Relaxed structures from a DFT study of these cases:
- a 2-atom Pd cluster on monolayer WSe2
- a single Pd adatom on monolayer WSe2
- a 3-atom Pd cluster on monolayer WSe2
- a 4-atom Pd cluster on monolayer WSe2
- a 5-atom Pd cluster on monolayer WSe2
- a 6-atom Pd cluster on monolayer WSe2

They can include metastable forms and reference structures, such as a clean host or a free molecule. Learned potentials proposed many of the starting structures, and made any amorphous part.

A slab (Pd5Se32W16, net moment 2 μB), relaxed in r2SCAN+rVV10:
53
Lattice="13.1976 0 0 6.5988 11.4295 0 0 0 21.8" pbc="T T F"
Se 4.957 0.946 2.009
Se 11.519 0.939 2.018
Se 1.668 0.952 1.984
Se 3.315 3.81 1.989
Se 6.603 3.802 2.006
Se 9.874 3.822 1.991
Se 13.213 3.827 1.953
Se 4.954 6.659 1.989
Se 8.25 6.669 1.995
Se 11.541 6.678 1.99
Se 14.852 6.674 1.982
Se 6.602 9.505 1.985
Se 9.9 9.527 2.002
Se 13.191 9.532 2.002
Se 16.489 9.541 2.035
Se 8.26 0.938 2.051
W 11.565 2.903 3.614
W 14.846 2.87 3.639
W 13.202 5.717 3.64
W 6.62 11.414 3.626
W 4.95 2.854 3.67
W 8.245 2.861 3.683
W 3.301 5.714 3.654
W 6.604 5.713 3.663
W 9.896 5.724 3.662
W 4.955 8.555 3.658
W 8.252 8.567 3.664
W 11.547 8.574 3.667
W 14.829 8.558 3.664
W 9.902 11.428 3.67
W 13.186 11.422 3.688
W 16.487 11.421 3.73
Se 1.635 0.975 5.325
Se 4.936 0.955 5.345
Se 11.633 1.038 5.284
Se 3.291 3.811 5.319
Se 6.591 3.819 5.338
Se 9.908 3.811 5.338
Se 13.206 3.823 5.311
Se 14.839 6.649 5.321
Se 4.953 6.654 5.326
Se 8.249 6.668 5.333
Se 11.554 6.664 5.32
Se 6.583 9.527 5.328
Se 9.895 9.522 5.334
Se 13.193 9.512 5.343
Se 8.185 0.984 5.395
Se 16.493 9.401 5.373
Pd 16.641 11.39 6.811
Pd 13.255 1.183 7.342
Pd 10.867 2.521 7.29
Pd 19.004 10.19 7.556
Pd 11.381 0.61 9.054

A slab (Pd5Se32W16), relaxed in PBEsol:
53
Lattice="13.0828 0 0 6.5414 11.33 0 0 0 21.6103" pbc="T T F"
Se 1.633 0.938 1.935
Se 4.911 0.925 1.93
Se 11.438 0.944 1.95
Se 13.072 3.781 1.945
Se 8.201 6.618 1.922
Se 11.462 6.608 1.944
Se 9.821 9.441 1.941
Se 6.55 9.45 1.924
Se 16.336 9.458 1.943
Se 8.177 0.963 1.999
Se 3.253 3.795 1.975
Se 6.555 3.757 1.992
Se 9.797 3.762 1.991
Se 4.876 6.613 1.983
Se 14.735 6.601 2.005
Se 13.093 9.441 1.959
W 4.87 2.793 3.614
W 11.462 2.827 3.631
W 14.694 2.817 3.614
W 6.572 5.701 3.603
W 9.825 5.682 3.619
W 13.072 5.659 3.64
W 8.181 8.499 3.608
W 11.45 8.493 3.621
W 14.723 8.51 3.645
W 17.992 8.547 3.605
W 6.541 11.325 3.611
W 9.816 11.328 3.614
W 13.072 11.324 3.637
W 16.359 11.323 3.64
W 8.185 2.827 3.689
W 3.264 5.651 3.686
Se 1.628 0.924 5.285
Se 4.898 0.928 5.306
Se 11.458 0.94 5.3
Se 3.243 3.646 5.34
Se 6.421 3.841 5.265
Se 9.898 3.832 5.345
Se 13.091 3.769 5.306
Se 8.199 6.602 5.312
Se 11.442 6.619 5.306
Se 5.008 6.703 5.274
Se 6.555 9.446 5.295
Se 9.809 9.441 5.285
Se 13.068 9.438 5.309
Se 16.37 9.44 5.312
Se 8.173 0.855 5.359
Se 14.648 6.647 5.358
Pd 8.044 2.924 6.725
Pd 3.409 5.65 6.713
Pd 7.956 5.531 7.441
Pd 5.613 4.203 7.471
Pd 5.7 6.963 7.516

A slab (Pd5Se32W16), relaxed in rev-vdW-DF2:
53
Lattice="13.2181 0 0 6.609 11.4472 0 0 0 21.8338" pbc="T T F"
Se 1.651 0.947 1.965
Se 4.961 0.936 1.963
Se 8.262 0.971 2.027
Se 11.556 0.952 1.979
Se 3.288 3.831 2.003
Se 6.62 3.8 2.021
Se 9.901 3.801 2.017
Se 13.208 3.821 1.972
Se 4.93 6.682 2.012
Se 8.283 6.687 1.954
Se 11.581 6.678 1.973
Se 14.884 6.67 2.033
Se 6.618 9.546 1.957
Se 9.922 9.538 1.973
Se 13.227 9.539 1.99
Se 16.507 9.555 1.974
W 14.846 2.845 3.65
W 6.638 5.759 3.644
W 8.266 8.588 3.649
W 18.178 8.632 3.647
W 6.61 11.443 3.648
W 4.922 2.824 3.654
W 8.269 2.857 3.723
W 11.583 2.856 3.666
W 3.299 5.711 3.72
W 9.927 5.74 3.655
W 13.206 5.718 3.676
W 11.568 8.581 3.662
W 14.875 8.598 3.682
W 9.917 11.444 3.654
W 13.208 11.442 3.676
W 16.528 11.439 3.679
Se 1.644 0.936 5.333
Se 11.577 0.95 5.346
Se 6.493 3.877 5.314
Se 5.053 6.766 5.326
Se 6.623 9.547 5.34
Se 9.911 9.539 5.336
Se 4.95 0.938 5.353
Se 8.258 0.875 5.401
Se 3.275 3.693 5.378
Se 13.225 3.808 5.352
Se 9.996 3.866 5.38
Se 8.285 6.667 5.355
Se 11.56 6.686 5.353
Se 14.805 6.712 5.398
Se 13.205 9.536 5.357
Se 16.537 9.537 5.36
Pd 8.125 2.969 6.827
Pd 3.446 5.706 6.814
Pd 8.046 5.62 7.545
Pd 5.687 4.26 7.565
Pd 5.746 7.051 7.614

A slab (Pd5Se32W16, net moment 2 μB), relaxed in PBEsol:
53
Lattice="13.0828 0 0 6.5414 11.33 0 0 0 21.6103" pbc="T T F"
Se 9.797 3.781 1.93
Se 13.108 3.787 1.949
Se 8.173 6.594 1.93
Se 9.833 9.459 1.949
Se 4.902 0.943 1.981
Se 8.161 0.941 1.956
Se 11.441 0.944 1.957
Se 1.649 0.952 1.975
Se 3.268 3.774 1.981
Se 6.528 3.769 1.966
Se 4.896 6.597 1.956
Se 11.456 6.614 1.956
Se 14.724 6.614 1.973
Se 6.538 9.436 1.957
Se 13.09 9.445 1.973
Se 16.339 9.433 1.958
W 0.013 0.007 3.627
W 6.542 0.001 3.649
W 8.18 2.832 3.627
W 11.446 2.87 3.595
W 3.272 5.665 3.649
W 6.542 5.668 3.627
W 9.808 5.662 3.613
W 13.086 5.666 3.635
W 8.209 8.477 3.595
W 11.45 8.5 3.635
W 17.968 8.484 3.625
W 16.332 11.319 3.625
W 4.902 2.83 3.653
W 14.715 2.832 3.655
W 14.72 8.499 3.651
W 9.81 11.328 3.656
Se 11.428 0.984 5.233
Se 6.566 9.405 5.233
Se 4.906 0.941 5.327
Se 8.184 0.949 5.313
Se 3.268 3.778 5.326
Se 6.551 3.782 5.306
Se 9.817 3.783 5.291
Se 13.067 3.78 5.309
Se 4.914 6.613 5.313
Se 8.184 6.61 5.291
Se 11.44 6.605 5.298
Se 14.714 6.608 5.32
Se 9.807 9.426 5.309
Se 13.079 9.439 5.32
Se 1.623 0.937 5.364
Se 16.368 9.45 5.355
Pd 11.564 0.794 7.551
Pd 6.469 9.618 7.551
Pd 1.049 0.606 7.717
Pd 16.985 9.806 7.698
Pd 18.868 10.894 9.605

A slab (Pd5Se32W16, net moment 2 μB), relaxed in rev-vdW-DF2:
53
Lattice="13.2181 0 0 6.609 11.4472 0 0 0 21.8338" pbc="T T F"
Se 1.665 0.961 2.004
Se 4.954 0.954 2.01
Se 8.246 0.952 1.986
Se 11.56 0.955 1.984
Se 3.303 3.814 2.01
Se 6.597 3.809 1.998
Se 9.898 3.822 1.963
Se 13.242 3.827 1.979
Se 4.948 6.665 1.986
Se 8.259 6.661 1.963
Se 11.573 6.682 1.988
Se 14.875 6.681 2.002
Se 6.607 9.534 1.984
Se 13.223 9.542 2.002
Se 16.508 9.531 1.988
Se 9.935 9.554 1.979
W 11.564 2.899 3.633
W 8.293 8.565 3.632
W 0.012 0.007 3.663
W 6.61 0.001 3.687
W 4.953 2.86 3.69
W 8.265 2.861 3.667
W 14.867 2.863 3.691
W 3.306 5.723 3.687
W 6.61 5.727 3.667
W 9.909 5.721 3.655
W 13.222 5.724 3.674
W 11.568 8.588 3.674
W 14.87 8.585 3.687
W 18.156 8.572 3.661
W 9.913 11.444 3.69
W 16.501 11.437 3.661
Se 11.548 0.992 5.278
Se 9.919 3.82 5.34
Se 8.268 6.68 5.34
Se 11.559 6.674 5.346
Se 6.633 9.505 5.278
Se 1.641 0.947 5.401
Se 4.956 0.95 5.372
Se 8.268 0.958 5.359
Se 3.301 3.817 5.372
Se 6.618 3.821 5.354
Se 13.203 3.819 5.355
Se 4.963 6.681 5.359
Se 14.867 6.677 5.366
Se 9.909 9.525 5.355
Se 13.216 9.536 5.366
Se 16.535 9.547 5.393
Pd 11.679 0.806 7.638
Pd 6.538 9.711 7.638
Pd 1.065 0.615 7.803
Pd 17.154 9.904 7.785
Pd 19.063 11.006 9.711

A slab (Pd6Se32W16), relaxed in r2SCAN+rVV10:
54
Lattice="13.1976 0 0 6.5988 11.4295 0 0 0 21.8" pbc="T T F"
Se 1.647 0.926 1.976
Se 8.24 0.948 1.973
Se 11.556 0.948 1.973
Se 4.944 0.967 2.032
Se 3.304 3.782 2.007
Se 6.59 3.789 2.003
Se 9.898 3.819 1.973
Se 13.184 3.828 2.003
Se 4.971 6.686 2.008
Se 8.273 6.678 1.976
Se 11.563 6.665 2.031
Se 14.82 6.677 2.007
Se 6.589 9.512 2.032
Se 9.898 9.524 2.003
Se 13.176 9.541 1.976
Se 16.519 9.527 2.003
W 9.896 0.02 3.64
W 8.267 2.85 3.64
W 11.532 2.845 3.639
W 14.815 2.822 3.639
W 3.299 5.715 3.63
W 6.645 5.704 3.639
W 14.833 8.618 3.64
W 0.003 0.005 3.664
W 4.954 2.859 3.7
W 9.892 5.715 3.663
W 13.196 5.709 3.699
W 8.259 8.564 3.672
W 11.55 8.585 3.672
W 18.143 8.576 3.7
W 9.886 11.425 3.672
W 13.201 11.424 3.664
Se 1.647 0.95 5.334
Se 11.538 0.949 5.315
Se 8.25 0.963 5.315
Se 13.174 3.709 5.348
Se 3.173 3.85 5.305
Se 6.698 3.84 5.348
Se 9.907 3.803 5.315
Se 4.977 6.537 5.305
Se 8.252 6.666 5.334
Se 14.945 6.756 5.305
Se 9.898 9.524 5.34
Se 13.196 9.529 5.334
Se 16.421 9.596 5.349
Se 4.948 0.894 5.37
Se 11.498 6.697 5.37
Se 6.65 9.554 5.37
Pd 4.848 3.014 6.787
Pd 13.385 5.724 6.788
Pd 4.865 8.407 6.786
Pd 15.68 4.359 7.545
Pd 4.891 5.685 7.546
Pd 15.734 7.104 7.543

A slab (Pd6Se32W16), relaxed in r2SCAN+rVV10:
54
Lattice="13.1976 0 0 6.5988 11.4295 0 0 0 21.8" pbc="T T F"
Se 1.658 0.933 2.002
Se 4.945 0.925 2.007
Se 8.261 0.97 2.002
Se 11.548 0.962 1.974
Se 3.278 3.827 2.006
Se 6.624 3.819 2.007
Se 9.884 3.808 2.03
Se 13.174 3.82 1.977
Se 4.928 6.67 2.002
Se 8.269 6.682 1.977
Se 11.548 6.668 2.004
Se 14.856 6.656 2.029
Se 6.606 9.52 1.974
Se 9.904 9.537 2.03
Se 13.2 9.499 1.977
Se 16.489 9.52 1.974
W 14.802 2.846 3.641
W 4.949 2.857 3.632
W 6.612 5.759 3.641
W 18.149 8.591 3.64
W 13.23 11.396 3.641
W 16.512 11.418 3.639
W 19.779 11.422 3.64
W 3.293 0 3.696
W 8.251 2.852 3.697
W 11.554 2.857 3.664
W 3.303 5.719 3.696
W 9.897 5.727 3.672
W 13.188 5.707 3.672
W 8.246 8.566 3.663
W 11.559 8.568 3.673
W 14.844 8.577 3.663
Se 8.272 0.857 5.349
Se 11.539 0.946 5.315
Se 1.556 0.98 5.349
Se 5.069 0.989 5.305
Se 3.271 3.687 5.306
Se 13.194 3.808 5.335
Se 6.506 3.895 5.306
Se 5.02 6.735 5.349
Se 8.249 6.671 5.335
Se 11.548 6.667 5.341
Se 6.597 9.535 5.315
Se 13.201 9.522 5.335
Se 16.507 9.521 5.315
Se 9.947 3.839 5.37
Se 14.798 6.695 5.37
Se 9.898 9.468 5.37
Pd 3.407 0.157 6.808
Pd 8.061 2.873 6.806
Pd 3.38 5.544 6.807
Pd 5.772 1.505 7.54
Pd 3.368 2.826 7.542
Pd 5.716 4.25 7.543

A slab (Pd6Se32W16, net moment 2 μB), relaxed in r2SCAN+rVV10:
54
Lattice="13.1976 0 0 6.5988 11.4295 0 0 0 21.8" pbc="T T F"
Se 1.661 0.95 2
Se 11.542 0.943 1.993
Se 4.958 0.958 2.007
Se 8.241 0.955 1.999
Se 3.31 3.814 2.001
Se 6.594 3.811 2.011
Se 9.887 3.813 2.009
Se 13.202 3.818 1.995
Se 4.95 6.663 2.012
Se 8.242 6.669 2.004
Se 11.544 6.679 1.99
Se 14.857 6.673 1.998
Se 6.599 9.508 1.992
Se 9.9 9.521 2
Se 13.2 9.529 2.008
Se 16.497 9.517 1.999
W 11.547 2.854 3.649
W 6.601 11.411 3.644
W 6.601 0.003 3.674
W 1.659 2.863 3.656
W 4.946 2.859 3.678
W 8.238 2.851 3.673
W 6.599 5.713 3.676
W 9.899 5.729 3.661
W 13.194 5.734 3.651
W 16.493 5.711 3.672
W 4.949 8.572 3.669
W 8.246 8.572 3.668
W 11.546 8.571 3.667
W 14.85 8.571 3.669
W 9.911 11.421 3.663
W 16.483 11.421 3.657
Se 1.648 0.944 5.312
Se 4.949 0.95 5.338
Se 11.551 0.937 5.3
Se 8.254 0.951 5.34
Se 3.289 3.807 5.341
Se 6.598 3.809 5.342
Se 9.903 3.818 5.322
Se 13.198 3.829 5.299
Se 4.947 6.668 5.335
Se 8.253 6.669 5.335
Se 11.548 6.668 5.332
Se 14.841 6.667 5.333
Se 6.599 9.529 5.331
Se 9.899 9.523 5.334
Se 13.198 9.523 5.333
Se 16.497 9.527 5.333
Pd 1.182 1.264 7.649
Pd 10.527 3.672 7.61
Pd 11.686 1.316 7.661
Pd 13.233 3.596 7.7
Pd 11.394 2.654 9.82
Pd 13.889 2.4 9.878

A slab (Pd6Se32W16, net moment 2 μB), relaxed in r2SCAN+rVV10:
54
Lattice="13.1976 0 0 6.5988 11.4295 0 0 0 21.8" pbc="T T F"
Se 1.656 0.958 1.984
Se 4.948 0.962 1.993
Se 8.244 0.959 1.992
Se 11.551 0.953 1.998
Se 3.304 3.819 2.004
Se 6.593 3.826 1.997
Se 9.906 3.813 1.988
Se 13.195 3.803 1.991
Se 14.848 6.641 1.979
Se 8.246 6.661 2
Se 11.545 6.66 1.988
Se 6.582 9.508 2.043
Se 9.896 9.528 1.982
Se 13.182 9.532 1.962
Se 16.522 9.497 2.037
Se 4.953 6.694 2.059
W 8.25 2.876 3.648
W 11.549 8.575 3.642
W 14.796 8.551 3.624
W 0.018 0.016 3.656
W 3.3 0.004 3.655
W 9.89 0.008 3.652
W 1.649 2.857 3.658
W 4.953 2.861 3.666
W 11.547 2.861 3.663
W 6.61 5.71 3.685
W 9.899 5.712 3.661
W 13.196 5.707 3.654
W 16.485 5.712 3.679
W 4.96 8.569 3.747
W 8.276 8.565 3.662
W 13.189 11.423 3.653
Se 4.95 0.949 5.322
Se 11.55 0.937 5.329
Se 1.66 0.965 5.327
Se 8.242 0.98 5.308
Se 3.293 3.799 5.332
Se 6.61 3.798 5.335
Se 9.899 3.808 5.329
Se 13.197 3.809 5.326
Se 8.264 6.669 5.337
Se 11.55 6.67 5.314
Se 14.827 6.671 5.324
Se 9.922 9.527 5.32
Se 13.185 9.52 5.318
Se 16.358 9.543 5.311
Se 4.95 6.58 5.401
Se 6.727 9.593 5.373
Pd 18.174 8.665 6.769
Pd 9.048 0.864 7.572
Pd 18.18 11.323 7.585
Pd 15.848 9.736 7.734
Pd 18.084 9.455 9.314
Pd 16.349 11.235 9.809

A slab (Pd6Se32W16), relaxed in PBEsol:
54
Lattice="13.0828 0 0 6.5414 11.33 0 0 0 21.6103" pbc="T T F"
Se 1.632 0.914 1.931
Se 8.168 0.939 1.928
Se 11.456 0.939 1.928
Se 9.813 3.787 1.928
Se 8.205 6.621 1.931
Se 13.058 9.46 1.931
Se 4.899 0.966 1.995
Se 3.278 3.745 1.973
Se 6.527 3.753 1.964
Se 13.069 3.801 1.964
Se 4.929 6.631 1.973
Se 11.47 6.604 1.996
Se 14.687 6.618 1.973
Se 6.526 9.424 1.995
Se 9.812 9.442 1.961
Se 16.381 9.441 1.964
W 0.002 0.005 3.629
W 9.809 0.021 3.603
W 8.197 2.824 3.603
W 11.431 2.819 3.603
W 14.68 2.792 3.604
W 3.271 5.665 3.601
W 6.596 5.652 3.604
W 9.807 5.664 3.629
W 8.188 8.488 3.638
W 11.45 8.511 3.638
W 14.702 8.551 3.604
W 9.799 11.325 3.638
W 13.086 11.326 3.629
W 4.913 2.837 3.68
W 13.083 5.657 3.68
W 17.982 8.501 3.68
Se 1.631 0.939 5.309
Se 4.905 0.873 5.349
Se 11.435 0.939 5.287
Se 8.178 0.957 5.287
Se 13.056 3.657 5.33
Se 3.125 3.819 5.278
Se 6.659 3.814 5.33
Se 9.822 3.769 5.287
Se 4.942 6.461 5.278
Se 8.183 6.608 5.309
Se 11.386 6.645 5.349
Se 14.829 6.714 5.278
Se 9.812 9.442 5.315
Se 13.08 9.448 5.309
Se 6.603 9.476 5.349
Se 16.263 9.524 5.33
Pd 4.812 2.98 6.719
Pd 13.258 5.674 6.719
Pd 4.826 8.342 6.719
Pd 15.527 4.331 7.499
Pd 4.838 5.617 7.5
Pd 15.611 7.048 7.5

A slab (Pd6Se32W16), relaxed in rev-vdW-DF2:
54
Lattice="13.2181 0 0 6.609 11.4472 0 0 0 21.8338" pbc="T T F"
Se 1.649 0.927 1.962
Se 8.253 0.949 1.958
Se 11.574 0.949 1.958
Se 4.951 0.972 2.023
Se 3.309 3.789 2.003
Se 6.598 3.796 1.993
Se 9.914 3.825 1.958
Se 13.206 3.835 1.993
Se 4.977 6.695 2.003
Se 8.286 6.688 1.962
Se 11.585 6.674 2.023
Se 14.845 6.686 2.003
Se 6.596 9.525 2.023
Se 9.914 9.539 1.99
Se 16.546 9.54 1.994
Se 13.197 9.556 1.962
W 9.911 0.022 3.641
W 11.548 2.848 3.641
W 14.835 2.823 3.645
W 8.282 2.853 3.641
W 3.304 5.723 3.645
W 6.66 5.713 3.645
W 14.854 8.635 3.646
W 13.22 0.006 3.667
W 4.963 2.865 3.712
W 9.907 5.722 3.667
W 13.218 5.716 3.712
W 8.272 8.576 3.675
W 11.569 8.599 3.675
W 18.169 8.589 3.713
W 9.9 11.442 3.675
W 13.223 11.442 3.667
Se 11.554 0.95 5.335
Se 8.263 0.966 5.335
Se 9.923 3.808 5.334
Se 3.17 3.855 5.329
Se 4.99 6.542 5.329
Se 14.971 6.774 5.329
Se 1.649 0.948 5.356
Se 4.956 0.89 5.39
Se 13.192 3.707 5.37
Se 6.717 3.847 5.371
Se 8.268 6.677 5.356
Se 11.51 6.71 5.39
Se 9.914 9.539 5.361
Se 13.215 9.545 5.357
Se 6.665 9.571 5.39
Se 16.442 9.617 5.371
Pd 4.859 3.014 6.827
Pd 13.399 5.733 6.828
Pd 4.876 8.425 6.826
Pd 15.7 4.371 7.594
Pd 4.89 5.687 7.594
Pd 15.764 7.115 7.593

A slab (Pd6Se32W16, net moment 2 μB), relaxed in PBEsol:
54
Lattice="13.0828 0 0 6.5414 11.33 0 0 0 21.6103" pbc="T T F"
Se 11.444 6.619 1.947
Se 6.541 9.427 1.949
Se 1.646 0.942 1.961
Se 4.913 0.949 1.963
Se 8.172 0.947 1.959
Se 11.441 0.936 1.957
Se 3.278 3.78 1.96
Se 6.537 3.776 1.97
Se 9.802 3.778 1.97
Se 13.086 3.783 1.96
Se 4.906 6.605 1.969
Se 8.169 6.611 1.959
Se 14.726 6.613 1.956
Se 9.813 9.438 1.957
Se 13.085 9.445 1.964
Se 16.353 9.437 1.958
W 6.544 0.003 3.639
W 1.645 2.838 3.628
W 4.902 2.834 3.644
W 8.167 2.826 3.643
W 11.448 2.829 3.625
W 3.268 5.661 3.64
W 6.543 5.664 3.641
W 9.814 5.681 3.628
W 13.079 5.685 3.621
W 4.907 8.499 3.635
W 8.174 8.498 3.633
W 11.447 8.496 3.632
W 14.721 8.496 3.635
W 6.544 11.313 3.615
W 9.826 11.322 3.63
W 16.341 11.324 3.63
Se 1.635 0.933 5.29
Se 4.907 0.941 5.313
Se 8.18 0.941 5.318
Se 11.452 0.928 5.287
Se 3.261 3.774 5.319
Se 6.538 3.777 5.318
Se 9.815 3.789 5.3
Se 13.082 3.797 5.285
Se 4.904 6.61 5.31
Se 8.181 6.612 5.31
Se 11.447 6.611 5.309
Se 14.712 6.609 5.309
Se 6.542 9.445 5.308
Se 9.813 9.439 5.307
Se 13.083 9.44 5.306
Se 16.353 9.441 5.309
Pd 1.184 1.23 7.603
Pd 11.603 1.303 7.624
Pd 10.463 3.66 7.562
Pd 13.132 3.565 7.662
Pd 13.767 2.348 9.829
Pd 11.295 2.662 9.77

A slab (Pd6Se32W16, net moment 2 μB), relaxed in rev-vdW-DF2:
54
Lattice="13.2181 0 0 6.609 11.4472 0 0 0 21.8338" pbc="T T F"
Se 11.56 0.944 1.982
Se 1.664 0.951 1.989
Se 4.964 0.959 1.994
Se 8.254 0.957 1.988
Se 3.313 3.819 1.99
Se 6.604 3.815 2.001
Se 9.902 3.819 1.997
Se 13.222 3.823 1.985
Se 4.957 6.673 2
Se 8.255 6.679 1.991
Se 11.561 6.688 1.976
Se 14.879 6.683 1.985
Se 6.609 9.523 1.978
Se 9.914 9.536 1.988
Se 13.22 9.543 1.995
Se 16.522 9.533 1.987
W 6.612 0.003 3.678
W 1.662 2.867 3.664
W 4.953 2.863 3.683
W 8.252 2.855 3.68
W 11.565 2.859 3.657
W 3.301 5.72 3.678
W 6.611 5.722 3.682
W 9.916 5.74 3.667
W 13.215 5.746 3.656
W 4.958 8.587 3.674
W 8.259 8.585 3.673
W 11.565 8.585 3.672
W 14.873 8.584 3.673
W 6.613 11.429 3.651
W 9.928 11.439 3.67
W 16.509 11.439 3.664
Se 1.65 0.944 5.336
Se 11.57 0.938 5.323
Se 9.918 3.826 5.345
Se 13.216 3.835 5.321
Se 4.957 0.951 5.362
Se 8.265 0.951 5.364
Se 3.294 3.813 5.365
Se 6.607 3.815 5.366
Se 4.955 6.679 5.358
Se 8.266 6.681 5.358
Se 11.567 6.68 5.356
Se 14.864 6.678 5.355
Se 6.609 9.543 5.354
Se 9.915 9.537 5.356
Se 13.219 9.538 5.354
Se 16.522 9.54 5.356
Pd 1.193 1.24 7.696
Pd 11.71 1.302 7.701
Pd 13.259 3.6 7.736
Pd 10.552 3.687 7.656
Pd 13.911 2.408 9.938
Pd 11.402 2.647 9.88
